Relaxed structures: Hf4VN4

Films of Hf4VN4 with (100) faces were cut to different thicknesses. Each has the bulk's composition, and bare surfaces. Indices refer to the conventional cell of the ordered crystal (I4/m). The in-plane lattice was held at the bulk's, and all atoms relaxed.

Hf4VN4 (I4/m), relaxed in PBEsol:
{"group": "I4/m", "cell": {"a": 6.899, "c": 4.51}, "sites": [["Hf", "8h", 0.1032, 0.6988, 0.5], ["N", "8h", 0.0965, 0.7055, 0], ["V", "2a", 0, 0, 0]]}

The (100) surface of Hf4VN4 (I4/m), 3.4 Å film, spin-polarized, relaxed in PBEsol:
9
Lattice="6.8994 0 0 0 4.51 0 0 0 15.8363" pbc="T T F"
N 0.311 0 6.453
Hf 0.333 2.255 6.536
N 5.369 2.255 7.414
Hf 5.394 0 7.639
V 3.45 2.255 7.918
Hf 1.505 0 8.198
N 1.53 2.255 8.423
Hf 6.566 2.255 9.3
N 6.589 0 9.383

The (100) surface of Hf4VN4 (I4/m), 3.4 Å film, spin-polarized, relaxed in r2SCAN:
9
Lattice="6.941 0 0 0 4.5346 0 0 0 15.8363" pbc="T T F"
N 0.294 0 6.449
Hf 0.313 2.267 6.521
N 5.421 2.267 7.428
Hf 5.419 0 7.661
V 3.47 2.267 7.918
Hf 1.522 0 8.175
N 1.52 2.267 8.409
Hf 6.628 2.267 9.316
N 6.647 0 9.387

The (100) surface of Hf4VN4 (I4/m), 6.9 Å film, relaxed in PBEsol:
18
Lattice="6.8994 0 0 0 4.51 0 0 0 19.286" pbc="T T F"
N 0.403 0 6.478
Hf 0.383 2.255 6.586
N 5.264 2.255 7.172
Hf 5.318 0 7.315
V 3.508 2.255 8.256
N 1.48 2.255 8.4
Hf 1.456 0 8.475
N 6.202 0 9.217
Hf 6.242 2.255 9.267
Hf 4.107 0 10.019
N 4.147 2.255 10.069
Hf 1.994 2.255 10.811
N 1.969 0 10.886
V 6.841 0 11.03
Hf 5.031 2.255 11.971
N 5.085 0 12.114
Hf 3.066 0 12.7
N 3.047 2.255 12.808

The (100) surface of Hf4VN4 (I4/m), 6.9 Å film, relaxed in r2SCAN:
18
Lattice="6.941 0 0 0 4.5346 0 0 0 19.286" pbc="T T F"
N 0.396 0 6.462
Hf 0.374 2.267 6.559
N 5.312 2.267 7.163
Hf 5.336 0 7.303
V 3.529 2.267 8.255
Hf 1.48 0 8.449
N 1.482 2.267 8.362
N 6.234 0 9.2
Hf 6.284 2.267 9.277
Hf 4.127 0 10.009
N 4.177 2.267 10.086
Hf 1.99 2.267 10.837
N 1.988 0 10.924
V 6.882 0 11.031
Hf 5.075 2.267 11.983
N 5.099 0 12.123
Hf 3.096 0 12.727
N 3.075 2.267 12.824

The (100) surface of Hf4VN4 (I4/m), 10.3 Å film, relaxed in PBEsol:
27
Lattice="6.8994 0 0 0 4.51 0 0 0 22.7356" pbc="T T F"
N 0.435 0 6.473
Hf 0.434 2.255 6.59
N 5.359 2.255 7.215
Hf 5.387 0 7.364
V 3.586 2.255 8.182
N 1.495 2.255 8.422
Hf 1.44 0 8.473
N 6.262 0 9.321
Hf 6.232 2.255 9.324
Hf 4.16 0 10.041
N 4.144 2.255 10.033
Hf 2.051 2.255 10.626
N 2.008 0 10.653
V 0 0 11.368
N 4.891 0 12.083
Hf 4.848 2.255 12.11
Hf 2.739 0 12.695
N 2.756 2.255 12.702
N 0.637 0 13.415
Hf 0.668 2.255 13.411
Hf 5.46 0 14.263
N 5.405 2.255 14.314
V 3.314 2.255 14.554
Hf 1.513 0 15.372
N 1.541 2.255 15.52
Hf 6.465 2.255 16.145
N 6.464 0 16.263

The (100) surface of Hf4VN4 (I4/m), 10.3 Å film, relaxed in r2SCAN:
27
Lattice="6.941 0 0 0 4.5346 0 0 0 22.7356" pbc="T T F"
N 0.432 0 6.456
Hf 0.436 2.267 6.561
N 5.418 2.267 7.203
Hf 5.408 0 7.343
V 3.617 2.267 8.167
Hf 1.476 0 8.438
N 1.489 2.267 8.395
N 6.301 0 9.295
Hf 6.272 2.267 9.331
Hf 4.179 0 10.019
N 4.176 2.267 10.043
N 2.033 0 10.648
Hf 2.062 2.267 10.618
V 0 0 11.368
N 4.908 0 12.088
Hf 4.879 2.267 12.118
Hf 2.762 0 12.717
N 2.765 2.267 12.692
N 0.64 0 13.441
Hf 0.669 2.267 13.405
Hf 5.465 0 14.298
N 5.452 2.267 14.341
V 3.324 2.267 14.569
Hf 1.533 0 15.393
N 1.523 2.267 15.533
Hf 6.505 2.267 16.175
N 6.509 0 16.279

The (100) surface of Hf4VN4 (I4/m), 13.8 Å film, relaxed in PBEsol:
36
Lattice="6.8994 0 0 0 4.51 0 0 0 26.1853" pbc="T T F"
N 0.431 0 6.48
Hf 0.429 2.255 6.592
N 5.346 2.255 7.204
Hf 5.378 0 7.354
V 3.564 2.255 8.176
N 1.482 2.255 8.428
Hf 1.432 0 8.481
N 6.252 0 9.311
Hf 6.229 2.255 9.312
Hf 4.14 0 10.029
N 4.136 2.255 10.016
Hf 2.047 2.255 10.629
N 2.015 0 10.678
V 0.02 0 11.334
N 4.882 0 12.045
Hf 4.819 2.255 12.072
Hf 2.731 0 12.745
N 2.781 2.255 12.786
N 0.669 0 13.399
Hf 0.719 2.255 13.44
Hf 5.53 0 14.113
N 5.467 2.255 14.14
V 3.43 2.255 14.851
N 1.435 2.255 15.508
Hf 1.403 0 15.556
N 6.214 0 16.169
Hf 6.209 2.255 16.157
Hf 4.12 0 16.873
N 4.097 2.255 16.874
Hf 2.018 2.255 17.704
N 1.967 0 17.757
V 6.785 0 18.009
Hf 4.971 2.255 18.831
N 5.003 0 18.981
Hf 3.021 0 19.593
N 3.018 2.255 19.705

The (100) surface of Hf4VN4 (I4/m), 13.8 Å film, relaxed in r2SCAN:
36
Lattice="6.941 0 0 0 4.5346 0 0 0 26.1853" pbc="T T F"
N 0.425 0 6.452
Hf 0.424 2.267 6.551
N 5.396 2.267 7.175
Hf 5.397 0 7.325
V 3.591 2.267 8.154
Hf 1.46 0 8.44
N 1.479 2.267 8.387
N 6.288 0 9.274
Hf 6.268 2.267 9.302
Hf 4.158 0 10.001
N 4.164 2.267 10.016
Hf 2.05 2.267 10.611
N 2.043 0 10.663
V 0.025 0 11.313
N 4.894 0 12.045
Hf 4.851 2.267 12.064
Hf 2.748 0 12.759
N 2.793 2.267 12.767
N 0.678 0 13.418
Hf 0.722 2.267 13.427
Hf 5.56 0 14.122
N 5.518 2.267 14.14
V 3.445 2.267 14.872
N 1.428 2.267 15.523
Hf 1.42 0 15.574
N 6.248 0 16.17
Hf 6.253 2.267 16.184
Hf 4.143 0 16.883
N 4.123 2.267 16.911
Hf 2.01 2.267 17.746
N 1.992 0 17.798
V 6.82 0 18.032
Hf 5.014 2.267 18.861
N 5.016 0 19.01
Hf 3.047 0 19.634
N 3.045 2.267 19.734
